Relaxed structures from a DFT study of Si at the coincidence interface of Rh(111) with two sheets of graphene

They can include metastable forms and reference structures, such as a clean host or a free molecule. Learned potentials proposed many of the starting structures, and made any amorphous part.

A periodic cell (C64Rh90Si), relaxed in r2SCAN+rVV10 with the first 45 atoms held:
155
Lattice="9.3746 2.3196 0 -6.6962 6.9589 0 0 0 22.1977" pbc="T T T"
C -3.356 3.497 15.655
C 5.347 3.485 15.655
C 4 3.873 15.656
C 6.356 4.457 15.656
C 3.663 5.233 15.655
C 4.673 6.205 15.656
C 5.68 2.144 15.91
C 3.005 2.914 15.913
C 7.684 4.075 15.913
C -2.361 4.456 15.91
C 2.336 5.615 15.91
C 4.34 7.546 15.913
C 4.676 1.186 16.094
C 3.344 1.572 16.113
C 7.012 1.767 16.105
C -0.698 2.72 16.113
C 8.012 2.727 16.094
C 1.674 3.304 16.094
C -1.03 4.066 16.094
C 1.343 4.65 16.105
C -2.7 5.798 16.105
C -4.032 6.185 16.094
C 2.008 6.963 16.094
C 3.008 7.923 16.113
C 2.346 0.584 16.37
C 0.992 0.979 16.419
C 0.657 2.349 16.37
C 9.347 2.323 16.37
C -0.012 5.023 16.354
C -0.347 6.391 16.391
C -1.7 6.785 16.354
C 0.67 7.366 16.354
Rh 0.968 2.531 18.628
Rh 9.034 2.502 18.628
Rh -0.329 4.842 18.623
Rh -4.348 7.182 18.628
Rh -1.699 7.15 18.623
Rh 0.985 7.182 18.623
Rh -1.703 2.513 18.7
Rh 3.668 2.546 18.7
Rh 6.334 2.536 18.697
Rh -3.027 4.827 18.697
Rh 5.01 4.845 18.724
Rh 2.348 4.853 18.697
Rh 3.69 7.157 18.7
Rh 0.992 0.979 0.806
Rh 3.677 0.978 0.8
Rh -3.029 3.3 0.805
Rh -0.35 3.305 0.8
Rh 2.333 3.299 0.804
Rh 5.012 3.3 0.805
Rh 7.687 3.3 0.804
Rh -4.366 5.617 0.804
Rh -1.688 5.621 0.799
Rh 0.99 5.616 0.799
Rh 3.67 5.615 0.804
Rh -0.345 7.937 0.799
Rh 2.327 7.932 0.8
Rh -1.686 2.521 2.996
Rh 0.99 2.523 2.999
Rh 3.664 2.526 2.996
Rh 6.352 2.524 2.993
Rh 9.03 2.526 2.999
Rh -0.351 4.843 2.994
Rh 2.326 4.843 2.993
Rh 5.009 4.846 2.998
Rh -3.027 4.85 2.993
Rh -4.368 7.168 2.999
Rh -1.689 7.169 2.994
Rh 0.995 7.164 2.994
Rh 3.672 7.169 2.996
Rh 5.009 1.736 5.168
Rh -0.351 1.756 5.196
Rh 2.333 1.754 5.196
Rh -1.674 4.082 5.168
Rh 0.996 4.077 5.194
Rh 3.669 4.072 5.192
Rh 6.348 4.073 5.192
Rh -5.707 6.39 5.195
Rh -3.027 6.387 5.193
Rh -0.349 6.393 5.196
Rh 2.314 6.401 5.168
Rh 5.007 6.393 5.191
Rh 0.985 8.715 5.193
Rh 0.99 0.98 7.36
Rh 3.675 0.986 7.357
Rh -3.032 3.297 7.357
Rh -0.357 3.302 7.358
Rh 2.324 3.298 7.362
Rh 5.008 3.305 7.357
Rh 7.691 3.296 7.362
Rh -4.365 5.626 7.361
Rh -1.691 5.62 7.366
Rh 0.99 5.618 7.366
Rh 3.673 5.617 7.356
Rh -0.347 7.941 7.366
Rh 2.331 7.932 7.358
Si 5.007 4.849 9.319
Rh -1.72 2.512 9.523
Rh 0.982 2.529 9.513
Rh 6.337 2.545 9.522
Rh 9.028 2.52 9.514
Rh 3.671 2.56 9.522
Rh -3.039 4.83 9.519
Rh -0.358 4.836 9.508
Rh 2.352 4.846 9.522
Rh 3.696 7.148 9.521
Rh -4.361 7.172 9.513
Rh -1.693 7.176 9.509
Rh 1.003 7.162 9.509
C 4.272 2.549 12.643
C -2.086 3.131 12.641
C 6.616 3.128 12.625
C 5.277 3.517 12.598
C 7.622 4.097 12.628
C 4.943 4.87 12.578
C 3.603 5.257 12.61
C 5.948 5.837 12.608
C 3.267 6.611 12.647
C 2.265 0.617 12.716
C 4.607 1.197 12.744
C -0.414 1.391 12.686
C 6.949 1.777 12.726
C 1.929 1.971 12.705
C 0.59 2.358 12.709
C 9.294 2.357 12.696
C 2.933 2.937 12.652
C -1.083 4.097 12.747
C 2.597 4.292 12.65
C -3.76 4.87 12.655
C -5.437 6.609 12.701
C 1.928 6.997 12.739
C 4.273 7.577 12.651
C 1.593 8.349 12.731
C 0.256 3.712 12.751
C 1.26 4.679 12.752
C -1.419 5.449 12.809
C -2.757 5.835 12.755
C 0.925 6.031 12.803
C -0.415 6.417 12.849
C -3.092 7.188 12.756
C -0.75 7.77 12.795
Rh -0.339 1.75 20.841
Rh 2.324 1.746 20.841
Rh 5.011 1.739 20.83
Rh -1.676 4.08 20.83
Rh 0.987 4.06 20.823
Rh 3.661 4.064 20.842
Rh 6.36 4.067 20.842
Rh -5.707 6.401 20.841
Rh -3.034 6.402 20.823
Rh -0.348 6.392 20.825
Rh 2.318 6.397 20.83
Rh 5.008 6.403 20.842
Rh 1.004 8.713 20.823

A periodic cell (C64Rh90Si), relaxed in r2SCAN+rVV10 with the first 45 atoms held:
155
Lattice="9.3746 2.3196 0 -6.6962 6.9589 0 0 0 22.1977" pbc="T T T"
C -3.356 3.497 15.655
C 5.347 3.485 15.655
C 4 3.873 15.656
C 6.356 4.457 15.656
C 3.663 5.233 15.655
C 4.673 6.205 15.656
C 5.68 2.144 15.91
C 3.005 2.914 15.913
C 7.684 4.075 15.913
C -2.361 4.456 15.91
C 2.336 5.615 15.91
C 4.34 7.546 15.913
C 4.676 1.186 16.094
C 3.344 1.572 16.113
C 7.012 1.767 16.105
C -0.698 2.72 16.113
C 8.012 2.727 16.094
C 1.674 3.304 16.094
C -1.03 4.066 16.094
C 1.343 4.65 16.105
C -2.7 5.798 16.105
C -4.032 6.185 16.094
C 2.008 6.963 16.094
C 3.008 7.923 16.113
C 2.346 0.584 16.37
C 0.992 0.979 16.419
C 0.657 2.349 16.37
C 9.347 2.323 16.37
C -0.012 5.023 16.354
C -0.347 6.391 16.391
C -1.7 6.785 16.354
C 0.67 7.366 16.354
Rh 0.968 2.531 18.628
Rh 9.034 2.502 18.628
Rh -0.329 4.842 18.623
Rh -4.348 7.182 18.628
Rh -1.699 7.15 18.623
Rh 0.985 7.182 18.623
Rh -1.703 2.513 18.7
Rh 3.668 2.546 18.7
Rh 6.334 2.536 18.697
Rh -3.027 4.827 18.697
Rh 5.01 4.845 18.724
Rh 2.348 4.853 18.697
Rh 3.69 7.157 18.7
Rh 0.991 0.979 0.813
Rh 3.675 0.976 0.802
Rh -3.023 3.295 0.812
Rh -0.349 3.304 0.803
Rh 2.33 3.3 0.806
Rh 5.004 3.296 0.812
Rh 7.686 3.296 0.806
Rh -4.363 5.617 0.806
Rh -1.687 5.619 0.799
Rh 0.99 5.617 0.799
Rh 3.669 5.622 0.812
Rh -0.347 7.936 0.799
Rh 2.327 7.933 0.803
Rh -1.689 2.524 3.001
Rh 0.989 2.519 3.007
Rh 3.667 2.526 3.001
Rh 6.353 2.523 2.998
Rh 9.031 2.527 3.006
Rh -0.351 4.842 2.997
Rh 2.324 4.841 2.997
Rh 5.008 4.845 2.997
Rh -3.028 4.851 2.998
Rh -4.372 7.168 3.006
Rh -1.691 7.168 2.997
Rh 0.994 7.165 2.997
Rh 3.67 7.165 3
Rh -0.336 1.745 5.217
Rh 2.315 1.744 5.218
Rh 5.006 1.755 5.199
Rh -1.69 4.07 5.199
Rh 0.991 4.072 5.191
Rh 3.668 4.075 5.197
Rh 6.344 4.071 5.197
Rh -5.707 6.408 5.217
Rh -3.029 6.391 5.191
Rh -0.349 6.392 5.2
Rh 2.331 6.392 5.198
Rh 5.009 6.391 5.197
Rh 0.989 8.713 5.191
Si 0.99 0.979 7.412
Rh 3.641 0.968 7.356
Rh -3.023 3.292 7.359
Rh -0.328 3.281 7.355
Rh 2.324 3.272 7.356
Rh 4.997 3.297 7.359
Rh 7.71 3.31 7.357
Rh -4.389 5.635 7.356
Rh -1.698 5.624 7.363
Rh 0.989 5.609 7.363
Rh 3.671 5.627 7.358
Rh -0.341 7.944 7.363
Rh 2.333 7.967 7.355
Rh -1.688 2.532 9.517
Rh 0.987 2.494 9.468
Rh 3.669 2.519 9.516
Rh 6.354 2.524 9.502
Rh 9.05 2.54 9.468
Rh -0.364 4.849 9.501
Rh 2.321 4.837 9.501
Rh 5.005 4.845 9.513
Rh -3.032 4.855 9.5
Rh -4.396 7.179 9.468
Rh -1.681 7.175 9.501
Rh 0.993 7.151 9.501
Rh 3.66 7.164 9.516
C 5.317 3.479 12.535
C 4.982 4.836 12.471
C 3.639 5.224 12.537
C 5.99 5.804 12.534
C 4.312 2.513 12.607
C 2.972 2.902 12.62
C -2.046 3.097 12.605
C 6.656 3.092 12.603
C 7.662 4.062 12.615
C 2.636 4.258 12.609
C -3.72 4.837 12.604
C 3.305 6.577 12.606
C 4.312 7.543 12.615
C 2.304 0.582 12.708
C 4.647 1.162 12.73
C -0.376 1.356 12.694
C 6.989 1.742 12.726
C 1.969 1.936 12.697
C 0.63 2.324 12.71
C 9.333 2.322 12.706
C 0.295 3.677 12.745
C -1.044 4.063 12.731
C 1.3 4.644 12.733
C -2.717 5.801 12.729
C -5.397 6.575 12.693
C 1.968 6.962 12.729
C -3.053 7.154 12.742
C 1.632 8.315 12.739
C -1.379 5.414 12.79
C 0.965 5.996 12.791
C -0.375 6.382 12.844
C -0.711 7.735 12.789
Rh -0.34 1.749 20.844
Rh 2.323 1.747 20.843
Rh 5.011 1.74 20.833
Rh -1.678 4.079 20.833
Rh 0.986 4.059 20.823
Rh 3.662 4.067 20.846
Rh 6.357 4.066 20.846
Rh -5.706 6.401 20.844
Rh -3.035 6.403 20.823
Rh -0.348 6.392 20.824
Rh 2.319 6.396 20.833
Rh 5.01 6.401 20.846
Rh 1.005 8.713 20.823

A periodic cell (C64Rh90Si), relaxed in r2SCAN+rVV10 with the first 45 atoms held:
155
Lattice="9.3746 2.3196 0 -6.6962 6.9589 0 0 0 22.1977" pbc="T T T"
C -3.356 3.497 15.655
C 5.347 3.485 15.655
C 4 3.873 15.656
C 6.356 4.457 15.656
C 3.663 5.233 15.655
C 4.673 6.205 15.656
C 5.68 2.144 15.91
C 3.005 2.914 15.913
C 7.684 4.075 15.913
C -2.361 4.456 15.91
C 2.336 5.615 15.91
C 4.34 7.546 15.913
C 4.676 1.186 16.094
C 3.344 1.572 16.113
C 7.012 1.767 16.105
C -0.698 2.72 16.113
C 8.012 2.727 16.094
C 1.674 3.304 16.094
C -1.03 4.066 16.094
C 1.343 4.65 16.105
C -2.7 5.798 16.105
C -4.032 6.185 16.094
C 2.008 6.963 16.094
C 3.008 7.923 16.113
C 2.346 0.584 16.37
C 0.992 0.979 16.419
C 0.657 2.349 16.37
C 9.347 2.323 16.37
C -0.012 5.023 16.354
C -0.347 6.391 16.391
C -1.7 6.785 16.354
C 0.67 7.366 16.354
Rh 0.968 2.531 18.628
Rh 9.034 2.502 18.628
Rh -0.329 4.842 18.623
Rh -4.348 7.182 18.628
Rh -1.699 7.15 18.623
Rh 0.985 7.182 18.623
Rh -1.703 2.513 18.7
Rh 3.668 2.546 18.7
Rh 6.334 2.536 18.697
Rh -3.027 4.827 18.697
Rh 5.01 4.845 18.724
Rh 2.348 4.853 18.697
Rh 3.69 7.157 18.7
Rh 0.992 0.98 0.807
Rh 3.676 0.978 0.804
Rh -3.03 3.298 0.804
Rh -0.351 3.305 0.81
Rh 2.33 3.298 0.805
Rh 5.011 3.299 0.804
Rh 7.685 3.3 0.806
Rh -4.361 5.613 0.815
Rh -1.687 5.619 0.797
Rh 0.988 5.618 0.798
Rh 3.663 5.612 0.812
Rh -0.348 7.938 0.799
Rh 2.326 7.939 0.812
Rh -1.684 2.526 3.005
Rh 0.985 2.526 3.006
Rh 3.663 2.527 3.002
Rh 6.351 2.524 2.998
Rh 9.028 2.524 3.002
Rh -0.351 4.84 3.001
Rh 2.327 4.846 2.997
Rh 5.011 4.846 2.996
Rh -3.029 4.851 2.997
Rh -4.37 7.17 3.003
Rh -1.689 7.166 2.997
Rh 0.99 7.162 2.997
Rh 3.669 7.167 3.003
Rh -0.353 1.771 5.218
Rh 2.326 1.754 5.193
Rh 5.007 1.755 5.201
Rh -1.676 4.067 5.216
Rh 0.975 4.065 5.214
Rh 3.667 4.076 5.199
Rh 6.346 4.076 5.192
Rh -5.706 6.391 5.198
Rh -3.028 6.39 5.198
Rh -0.349 6.39 5.192
Rh 2.328 6.394 5.197
Rh 5.005 6.391 5.196
Rh 0.989 8.712 5.198
Rh 0.969 0.997 7.352
Rh 3.66 0.987 7.36
Rh -3.007 3.31 7.36
Si -0.351 3.297 7.414
Rh 2.302 3.288 7.356
Rh 5.016 3.305 7.366
Rh 7.689 3.33 7.358
Rh -4.363 5.613 7.356
Rh -1.67 5.601 7.359
Rh 0.984 5.592 7.357
Rh 3.659 5.615 7.36
Rh -0.353 7.932 7.364
Rh 2.329 7.948 7.353
Rh -1.67 2.545 9.471
Rh 0.954 2.535 9.467
Rh 3.671 2.53 9.509
Rh 6.356 2.516 9.509
Rh 9.025 2.522 9.511
Rh -0.354 4.815 9.467
Rh 2.321 4.837 9.513
Rh 5.004 4.848 9.519
Rh -3.031 4.86 9.515
Rh -4.37 7.173 9.499
Rh -1.696 7.172 9.501
Rh 0.989 7.159 9.495
Rh 3.663 7.167 9.5
C 5.336 3.484 12.527
C 5.001 4.841 12.465
C 3.658 5.23 12.531
C 6.009 5.81 12.535
C 4.331 2.518 12.601
C 2.991 2.907 12.611
C -2.028 3.103 12.611
C 6.675 3.098 12.604
C 7.68 4.068 12.622
C 2.654 4.263 12.601
C -3.702 4.843 12.609
C 3.324 6.583 12.608
C 4.331 7.549 12.62
C 2.323 0.588 12.705
C 4.666 1.168 12.729
C -0.357 1.362 12.696
C 7.008 1.748 12.73
C 1.988 1.942 12.691
C 0.649 2.329 12.707
C 9.352 2.328 12.707
C 0.314 3.683 12.741
C -1.026 4.068 12.734
C 1.319 4.65 12.728
C -2.699 5.806 12.734
C -5.379 6.58 12.695
C 1.987 6.968 12.731
C -3.034 7.16 12.743
C 1.651 8.32 12.743
C -1.361 5.42 12.793
C 0.983 6.002 12.789
C -0.356 6.387 12.842
C -0.692 7.741 12.789
Rh -0.339 1.75 20.844
Rh 2.323 1.747 20.842
Rh 5.01 1.738 20.833
Rh -1.677 4.08 20.834
Rh 0.985 4.061 20.824
Rh 3.66 4.066 20.842
Rh 6.361 4.068 20.841
Rh -5.705 6.398 20.847
Rh -3.037 6.401 20.824
Rh -0.349 6.392 20.823
Rh 2.318 6.401 20.837
Rh 5.003 6.403 20.846
Rh 1.005 8.712 20.824

A periodic cell (C64Rh91Si), relaxed in r2SCAN+rVV10 with the first 45 atoms held:
156
Lattice="9.3746 2.3196 0 -6.6962 6.9589 0 0 0 22.1977" pbc="T T T"
C -3.356 3.497 15.655
C 5.347 3.485 15.655
C 4 3.873 15.656
C 6.356 4.457 15.656
C 3.663 5.233 15.655
C 4.673 6.205 15.656
C 5.68 2.144 15.91
C 3.005 2.914 15.913
C 7.684 4.075 15.913
C -2.361 4.456 15.91
C 2.336 5.615 15.91
C 4.34 7.546 15.913
C 4.676 1.186 16.094
C 3.344 1.572 16.113
C 7.012 1.767 16.105
C -0.698 2.72 16.113
C 8.012 2.727 16.094
C 1.674 3.304 16.094
C -1.03 4.066 16.094
C 1.343 4.65 16.105
C -2.7 5.798 16.105
C -4.032 6.185 16.094
C 2.008 6.963 16.094
C 3.008 7.923 16.113
C 2.346 0.584 16.37
C 0.992 0.979 16.419
C 0.657 2.349 16.37
C 9.347 2.323 16.37
C -0.012 5.023 16.354
C -0.347 6.391 16.391
C -1.7 6.785 16.354
C 0.67 7.366 16.354
Rh 0.968 2.531 18.628
Rh 9.034 2.502 18.628
Rh -0.329 4.842 18.623
Rh -4.348 7.182 18.628
Rh -1.699 7.15 18.623
Rh 0.985 7.182 18.623
Rh -1.703 2.513 18.7
Rh 3.668 2.546 18.7
Rh 6.334 2.536 18.697
Rh -3.027 4.827 18.697
Rh 5.01 4.845 18.724
Rh 2.348 4.853 18.697
Rh 3.69 7.157 18.7
Rh 0.994 0.972 0.798
Rh 3.679 0.972 0.79
Rh -3.027 3.291 0.795
Rh -0.349 3.297 0.793
Rh 2.333 3.293 0.795
Rh 5.012 3.293 0.792
Rh 7.689 3.291 0.794
Rh -4.36 5.61 0.798
Rh -1.684 5.613 0.783
Rh 0.992 5.611 0.785
Rh 3.672 5.613 0.793
Rh -0.344 7.931 0.786
Rh 2.332 7.927 0.791
Rh -1.68 2.512 2.984
Rh 0.992 2.513 2.99
Rh 3.668 2.513 2.983
Rh 6.355 2.513 2.98
Rh 9.03 2.518 2.986
Rh -3.021 4.842 2.977
Rh -0.346 4.837 2.976
Rh 2.328 4.833 2.972
Rh 5.014 4.834 2.973
Rh -4.365 7.161 2.985
Rh -1.685 7.16 2.977
Rh 0.994 7.156 2.976
Rh 3.673 7.163 2.984
Rh -1.703 4.072 5.148
Rh 3.692 4.073 5.143
Rh -0.346 1.741 5.18
Rh 2.333 1.744 5.177
Rh 5.012 1.747 5.175
Rh 0.992 4.063 5.165
Rh 6.354 4.06 5.178
Rh -5.7 6.365 5.163
Rh -3.025 6.385 5.17
Rh -0.347 6.38 5.171
Rh 2.332 6.367 5.162
Rh 5.017 6.375 5.171
Rh 0.997 8.696 5.17
Rh 3.668 0.967 7.332
Rh -0.348 3.283 7.327
Rh 2.343 3.285 7.322
Rh 5 3.29 7.348
Rh 7.687 3.285 7.332
Rh -4.357 5.601 7.334
Rh -1.688 5.606 7.329
Rh 0.996 5.605 7.328
Rh 3.685 5.606 7.327
Rh -0.347 7.927 7.338
Rh 2.34 7.912 7.319
Rh 0.991 0.981 7.375
Rh -3.007 3.273 7.36
Si 1.015 2.86 9.282
Rh 8.942 2.417 9.442
Rh -1.619 2.482 9.528
Rh 3.647 2.496 9.507
Rh 6.34 2.508 9.496
Rh -3.005 4.824 9.494
Rh 5.013 4.829 9.51
Rh -0.36 4.872 9.484
Rh 2.36 4.874 9.496
Rh -4.321 7.109 9.468
Rh 0.983 7.125 9.491
Rh -1.698 7.17 9.49
Rh 3.685 7.167 9.482
Rh 0.876 1.496 11.046
C 4.907 5.236 12.517
C -3.46 3.887 12.602
C 5.242 3.878 12.558
C 3.565 5.624 12.589
C -1.796 2.144 12.714
C 4.237 2.913 12.677
C 2.905 3.308 12.749
C -2.122 3.498 12.689
C 6.581 3.492 12.658
C 2.561 4.656 12.675
C 3.232 6.974 12.725
C 4.572 1.563 12.811
C 6.912 2.142 12.788
C -1.121 4.465 12.814
C 1.223 5.045 12.798
C -3.796 5.234 12.751
C -5.135 5.612 12.826
C -1.455 5.816 12.848
C 0.887 6.396 12.819
C 1.893 7.359 12.822
C -0.786 8.135 12.818
C -0.461 1.756 12.899
C 1.905 2.345 12.933
C 0.552 2.736 12.931
C 0.216 4.09 12.869
C -2.793 6.199 12.858
C -0.451 6.783 12.869
C -3.12 7.552 12.911
C 1.551 8.707 12.886
C -0.124 0.389 12.971
C 2.238 0.978 12.975
C -5.471 6.956 12.994
Rh -0.337 1.746 20.836
Rh 2.325 1.743 20.836
Rh 5.013 1.735 20.826
Rh -1.674 4.076 20.825
Rh 0.988 4.055 20.818
Rh 3.662 4.06 20.834
Rh 6.362 4.064 20.837
Rh -5.705 6.397 20.835
Rh -3.034 6.399 20.817
Rh -0.347 6.389 20.816
Rh 2.32 6.393 20.827
Rh 5.009 6.4 20.838
Rh 1.007 8.708 20.817

A slab (C64Rh90Si), relaxed in r2SCAN+rVV10 with the first 45 atoms held:
155
Lattice="9.3746 2.3196 0 -6.6962 6.9589 0 0 0 32.23" pbc="T T F"
C -3.356 3.497 9.67
C 5.347 3.485 9.67
C 4 3.873 9.671
C 6.356 4.457 9.671
C 3.663 5.233 9.67
C 4.673 6.205 9.671
C 5.68 2.144 9.925
C 3.005 2.914 9.928
C 7.684 4.075 9.928
C -2.361 4.456 9.925
C 2.336 5.615 9.925
C 4.34 7.546 9.928
C 4.676 1.186 10.109
C 3.344 1.572 10.128
C 7.012 1.767 10.12
C -0.698 2.72 10.128
C 8.012 2.727 10.109
C 1.674 3.304 10.109
C -1.03 4.066 10.109
C 1.343 4.65 10.12
C -2.7 5.798 10.12
C -4.032 6.185 10.109
C 2.008 6.963 10.109
C 3.008 7.923 10.128
C 2.346 0.584 10.385
C 0.992 0.979 10.434
C 0.657 2.349 10.385
C 9.347 2.323 10.385
C -0.012 5.023 10.369
C -0.347 6.391 10.406
C -1.7 6.785 10.369
C 0.67 7.366 10.369
Rh 0.968 2.531 12.643
Rh 9.034 2.502 12.643
Rh -0.329 4.842 12.638
Rh -4.348 7.182 12.643
Rh -1.699 7.15 12.638
Rh 0.985 7.182 12.638
Rh -1.703 2.513 12.715
Rh 3.668 2.546 12.715
Rh 6.334 2.536 12.712
Rh -3.027 4.827 12.712
Rh 5.01 4.845 12.739
Rh 2.348 4.853 12.712
Rh 3.69 7.157 12.715
C -3.329 3.467 6.534
C 5.375 3.466 6.537
C 5.041 4.82 6.503
C 3.701 5.207 6.533
C -1.656 1.727 6.608
C 4.371 2.5 6.589
C 3.032 2.887 6.607
C -1.99 3.08 6.588
C 6.715 3.08 6.59
C 2.697 4.24 6.587
C -3.664 4.82 6.585
C -5.004 5.207 6.603
C 3.366 6.56 6.584
C -0.317 1.341 6.673
C 2.028 1.921 6.673
C 0.688 2.307 6.683
C 0.353 3.66 6.677
C -0.987 4.046 6.657
C 1.359 4.627 6.656
C -1.321 5.399 6.681
C -2.66 5.786 6.655
C 1.023 5.98 6.681
C -0.316 6.366 6.708
C -5.338 6.559 6.67
C -6.678 6.946 6.681
C 2.028 6.946 6.655
C -2.995 7.14 6.676
C -4.334 7.526 6.681
C -0.651 7.72 6.683
C -1.991 8.107 6.658
C 1.692 8.3 6.676
C 0.353 8.687 6.659
Rh 5.011 1.739 14.849
Rh 0.986 4.06 14.841
Rh -3.033 6.402 14.838
Rh -0.347 6.391 14.841
Rh 2.319 6.397 14.847
Rh 1.006 8.713 14.841
Rh -0.338 1.75 14.858
Rh 2.324 1.746 14.86
Rh -1.675 4.081 14.851
Rh 3.661 4.064 14.859
Rh 6.361 4.067 14.858
Rh -5.706 6.4 14.863
Rh 5.008 6.405 14.86
Rh 0.995 0.979 17.027
Rh 3.677 0.977 17.018
Rh -3.027 3.299 17.019
Rh -0.349 3.305 17.022
Rh 2.333 3.301 17.022
Rh 5.012 3.3 17.02
Rh 7.688 3.3 17.022
Rh -4.366 5.615 17.026
Rh -1.687 5.619 17.016
Rh 0.992 5.619 17.016
Rh 3.67 5.617 17.019
Rh -0.348 7.938 17.012
Rh 2.327 7.936 17.022
Rh -1.685 2.525 19.217
Rh 0.993 2.526 19.22
Rh 3.669 2.527 19.217
Rh 6.352 2.523 19.213
Rh 9.031 2.529 19.223
Rh -3.023 4.848 19.213
Rh -0.347 4.844 19.22
Rh 2.328 4.843 19.212
Rh 5.011 4.845 19.21
Rh -4.362 7.167 19.223
Rh -1.684 7.168 19.211
Rh 0.993 7.166 19.212
Rh 3.67 7.167 19.22
Rh -0.346 1.738 21.398
Rh 2.33 1.758 21.419
Rh 5.009 1.751 21.413
Rh -1.685 4.071 21.415
Rh 0.995 4.075 21.415
Rh 3.672 4.077 21.414
Rh 6.353 4.072 21.413
Rh -5.701 6.391 21.423
Rh -3.036 6.399 21.393
Rh -0.346 6.393 21.414
Rh 2.346 6.4 21.393
Rh 5.016 6.392 21.414
Rh 0.991 8.706 21.414
Rh 0.996 0.982 23.593
Rh 3.675 0.971 23.585
Rh -3.029 3.299 23.585
Rh -0.346 3.311 23.59
Rh 2.336 3.295 23.587
Rh 5.012 3.299 23.587
Rh 7.696 3.304 23.585
Rh -4.361 5.616 23.593
Rh -1.675 5.615 23.589
Rh 0.985 5.613 23.589
Rh 3.664 5.622 23.584
Rh -0.343 7.942 23.587
Rh 2.331 7.939 23.591
Si -0.343 4.846 25.605
Rh 0.976 2.547 25.744
Rh 3.671 2.521 25.738
Rh 6.355 2.528 25.737
Rh 9.023 2.534 25.736
Rh -1.688 2.558 25.741
Rh -2.994 4.849 25.744
Rh 2.302 4.829 25.742
Rh 5.007 4.85 25.737
Rh -1.654 7.15 25.742
Rh 0.986 7.141 25.744
Rh -4.352 7.167 25.736
Rh 3.669 7.156 25.736

A slab (C64Rh90Si), relaxed in r2SCAN+rVV10 with the first 45 atoms held:
155
Lattice="9.3746 2.3196 0 -6.6962 6.9589 0 0 0 32.23" pbc="T T F"
C -3.356 3.497 9.67
C 5.347 3.485 9.67
C 4 3.873 9.671
C 6.356 4.457 9.671
C 3.663 5.233 9.67
C 4.673 6.205 9.671
C 5.68 2.144 9.925
C 3.005 2.914 9.928
C 7.684 4.075 9.928
C -2.361 4.456 9.925
C 2.336 5.615 9.925
C 4.34 7.546 9.928
C 4.676 1.186 10.109
C 3.344 1.572 10.128
C 7.012 1.767 10.12
C -0.698 2.72 10.128
C 8.012 2.727 10.109
C 1.674 3.304 10.109
C -1.03 4.066 10.109
C 1.343 4.65 10.12
C -2.7 5.798 10.12
C -4.032 6.185 10.109
C 2.008 6.963 10.109
C 3.008 7.923 10.128
C 2.346 0.584 10.385
C 0.992 0.979 10.434
C 0.657 2.349 10.385
C 9.347 2.323 10.385
C -0.012 5.023 10.369
C -0.347 6.391 10.406
C -1.7 6.785 10.369
C 0.67 7.366 10.369
Rh 0.968 2.531 12.643
Rh 9.034 2.502 12.643
Rh -0.329 4.842 12.638
Rh -4.348 7.182 12.643
Rh -1.699 7.15 12.638
Rh 0.985 7.182 12.638
Rh -1.703 2.513 12.715
Rh 3.668 2.546 12.715
Rh 6.334 2.536 12.712
Rh -3.027 4.827 12.712
Rh 5.01 4.845 12.739
Rh 2.348 4.853 12.712
Rh 3.69 7.157 12.715
C 5.251 3.489 6.53
C 4.916 4.843 6.5
C 3.576 5.23 6.539
C 5.921 5.81 6.527
C 6.925 1.751 6.649
C 4.246 2.523 6.588
C 2.907 2.91 6.611
C -2.115 3.103 6.574
C 6.59 3.103 6.576
C -1.111 4.069 6.647
C 7.595 4.07 6.592
C 2.572 4.263 6.593
C -3.789 4.843 6.584
C 3.242 6.583 6.59
C 4.246 7.549 6.607
C 2.238 0.59 6.683
C 4.581 1.171 6.656
C -0.442 1.364 6.661
C 1.903 1.944 6.673
C 0.563 2.33 6.677
C 9.268 2.33 6.676
C 0.229 3.683 6.672
C 1.234 4.65 6.659
C -1.446 5.422 6.675
C -2.785 5.809 6.653
C 0.899 6.003 6.682
C -0.441 6.389 6.705
C -5.463 6.582 6.671
C 1.903 6.969 6.658
C -3.119 7.163 6.676
C -0.776 7.743 6.677
C 1.568 8.323 6.671
Rh 5.011 1.739 14.849
Rh -1.675 4.079 14.849
Rh 0.986 4.06 14.84
Rh -3.035 6.401 14.839
Rh -0.347 6.391 14.839
Rh 1.007 8.712 14.84
Rh -0.337 1.749 14.86
Rh 2.324 1.746 14.858
Rh 3.66 4.066 14.858
Rh 6.361 4.068 14.857
Rh -5.703 6.398 14.863
Rh 2.319 6.401 14.853
Rh 5.003 6.403 14.862
Rh 0.993 0.98 17.022
Rh 3.676 0.979 17.018
Rh -3.029 3.299 17.017
Rh -0.35 3.304 17.024
Rh 2.331 3.299 17.02
Rh 5.011 3.3 17.019
Rh 7.686 3.301 17.02
Rh -4.36 5.614 17.029
Rh -1.686 5.619 17.01
Rh 0.989 5.619 17.011
Rh 3.664 5.613 17.026
Rh -0.348 7.938 17.012
Rh 2.327 7.94 17.026
Rh -1.681 2.526 19.219
Rh 0.987 2.526 19.222
Rh 3.666 2.527 19.217
Rh 6.354 2.524 19.212
Rh 9.031 2.525 19.218
Rh -0.348 4.841 19.213
Rh 2.329 4.847 19.211
Rh 5.013 4.846 19.209
Rh -3.026 4.851 19.211
Rh -4.367 7.17 19.218
Rh -1.687 7.165 19.211
Rh 0.992 7.163 19.212
Rh 3.672 7.169 19.218
Rh -0.349 1.772 21.436
Rh 2.33 1.754 21.41
Rh 5.011 1.754 21.414
Rh -1.672 4.067 21.428
Rh 0.98 4.066 21.428
Rh 3.67 4.075 21.412
Rh 6.35 4.075 21.405
Rh -5.702 6.392 21.416
Rh -3.024 6.39 21.411
Rh -0.345 6.391 21.404
Rh 2.333 6.394 21.41
Rh 5.01 6.391 21.41
Rh 0.994 8.712 21.412
Rh 0.972 0.998 23.576
Rh 3.665 0.986 23.58
Rh -2.998 3.309 23.573
Si -0.347 3.298 23.63
Rh 2.304 3.291 23.576
Rh 5.019 3.302 23.578
Rh 7.692 3.327 23.577
Rh -4.356 5.613 23.575
Rh -1.662 5.6 23.576
Rh 0.989 5.592 23.577
Rh 3.662 5.617 23.572
Rh -0.349 7.928 23.581
Rh 2.333 7.948 23.575
Rh -1.662 2.546 25.688
Rh 0.964 2.54 25.688
Rh 3.677 2.534 25.72
Rh 6.352 2.517 25.72
Rh 9.024 2.525 25.728
Rh -0.344 4.815 25.688
Rh 2.337 4.845 25.728
Rh 5.012 4.847 25.714
Rh -3.025 4.851 25.728
Rh -4.367 7.166 25.715
Rh -1.696 7.168 25.72
Rh 0.994 7.165 25.716
Rh 3.672 7.166 25.714
